Relaxed structures: P63/mmc C(0001) on P63/mmc Li3P(0001)

3 cells of C(0001) on 1 of Li3P(0001), with [01-10] along [11-20]; the film is strained by −0.8% and −0.8% in the plane and +0.3% along its normal. The learned potential PET-MAD placed the film on the substrate, for up to three pairs of terminations. DFT then relaxed up to 6 Å on each side of the interface, with the rest of the substrate held and the rest of the film rigid, and the same atoms of each slab alone.

The interface (C24Li18P6), relaxed in r2SCAN+rVV10:
48
Lattice="4.221 0 0 -2.1105 3.6555 0 0 0 48" pbc="T T F"
Li 2.112 1.22 6.988
P -0.001 2.437 8.122
Li 4.221 0 8.235
Li 2.109 1.218 9.411
Li -0.002 2.437 10.647
Li 0 0 11.885
P 2.11 1.218 11.885
Li 0 2.437 13.136
Li 2.11 1.218 14.401
Li 0 0 15.652
P 0 2.437 15.652
Li 2.11 1.218 16.903
Li 0 2.437 18.168
Li 0 0 19.419
P 2.11 1.218 19.419
Li 0 2.437 20.67
Li 2.11 1.218 21.935
P 0.001 2.433 23.162
Li 2.111 3.652 23.185
Li 2.108 1.214 24.428
Li 0 2.43 25.662
P 2.106 1.212 26.937
Li 2.105 3.649 26.864
Li 0.003 2.425 28.117
C 1.35 0.014 30.736
C 2.757 0.015 30.736
C 0.646 1.234 30.735
C 3.461 1.234 30.736
C 1.35 2.453 30.735
C 2.758 2.453 30.736
C 2.78 0.06 34.067
C 4.186 0.058 34.067
C 0.67 1.279 34.067
C 2.076 1.277 34.067
C -1.441 2.497 34.067
C -0.035 2.495 34.067
C 0.014 0.136 37.428
C 1.422 0.136 37.428
C -0.689 1.354 37.428
C 2.125 1.355 37.428
C 0.014 2.573 37.428
C 1.422 2.573 37.428
C 1.391 0.127 40.942
C 2.798 0.128 40.942
C -0.72 1.346 40.942
C 0.687 1.346 40.942
C -1.423 2.565 40.942
C 1.391 2.564 40.942

The strained slab of P63/mmc C(0001) alone (C24), relaxed in r2SCAN+rVV10:
24
Lattice="4.221 0 0 -2.1105 3.6555 0 0 0 24" pbc="T T F"
C 1.338 0.009 6.803
C 2.743 0.006 6.803
C 0.633 1.224 6.803
C 3.449 1.227 6.803
C 1.338 2.446 6.803
C 2.744 2.443 6.803
C 2.771 0.041 10.272
C 4.176 0.039 10.272
C 0.66 1.26 10.271
C 2.066 1.257 10.271
C -0.045 2.476 10.272
C 2.771 2.478 10.272
C -0.03 0.055 13.732
C 1.377 0.054 13.732
C -0.733 1.273 13.732
C 2.081 1.273 13.732
C -0.03 2.492 13.732
C 1.377 2.491 13.732
C 1.346 0.046 17.246
C 2.753 0.046 17.246
C 0.643 1.265 17.246
C 3.457 1.264 17.246
C 1.346 2.483 17.246
C 2.754 2.483 17.246
